Relaxed structures from a DFT study of the gas-phase reaction SiCl(CH3)3 + Si(O)(OSiH3)2 → Si(CH3)3(OSiCl(OSiH3)2); second reactant: a molecular model of a silanone, surface modeled: silica

They can include metastable forms and fragments. Learned potentials proposed many of the starting structures.

A free molecule (3 C, 1 Cl, 15 H, 3 O and 4 Si atoms, singlet), relaxed in ωB97X-D3(BJ):
26
pbc="F F F"
C -2.286 -0.462 1.577
H -3.324 -0.811 1.445
H -1.9 -0.889 2.516
H -2.304 0.634 1.683
Si -1.227 -0.968 0.133
C -1.833 -0.185 -1.448
H -2.853 -0.527 -1.685
H -1.18 -0.449 -2.295
H -1.857 0.913 -1.363
C -1.128 -2.819 -0.022
H -0.719 -3.268 0.897
H -0.477 -3.11 -0.861
H -2.126 -3.251 -0.197
O 0.326 -0.428 0.422
Si 1.169 0.895 0.086
Cl 0.097 2.548 0.674
O 1.452 1.05 -1.494
Si 1.292 2.216 -2.645
H 1.845 1.668 -3.906
H 2.04 3.434 -2.25
H -0.141 2.553 -2.833
O 2.562 0.866 0.898
Si 3.033 0.234 2.346
H 4.276 0.928 2.758
H 3.293 -1.219 2.202
H 1.972 0.449 3.362

The reactants' complex (3 C, 1 Cl, 15 H, 3 O and 4 Si atoms, singlet), relaxed in ωB97X-D3(BJ):
26
pbc="F F F"
C -3.091 -1.101 0.65
H -3.061 -1.247 1.741
H -3.588 -1.978 0.203
H -3.706 -0.215 0.432
Si -1.38 -0.937 -0.063
C -1.403 -0.52 -1.861
H -1.845 -1.365 -2.417
H -0.374 -0.356 -2.21
H -2.011 0.376 -2.058
C -0.274 -2.328 0.433
H 0.74 -2.14 0.054
H -0.659 -3.263 -0.008
H -0.247 -2.45 1.526
Cl -0.695 0.835 0.995
O 1.577 -0.096 -0.856
Si 1.506 1.081 0.112
O 1.341 2.618 -0.364
Si 0.821 3.235 -1.805
H -0.516 2.681 -2.137
H 1.778 2.911 -2.89
H 0.72 4.705 -1.642
O 2.271 1.111 1.537
Si 2.89 -0.122 2.445
H 1.829 -1.124 2.722
H 3.359 0.465 3.722
H 4.019 -0.775 1.741
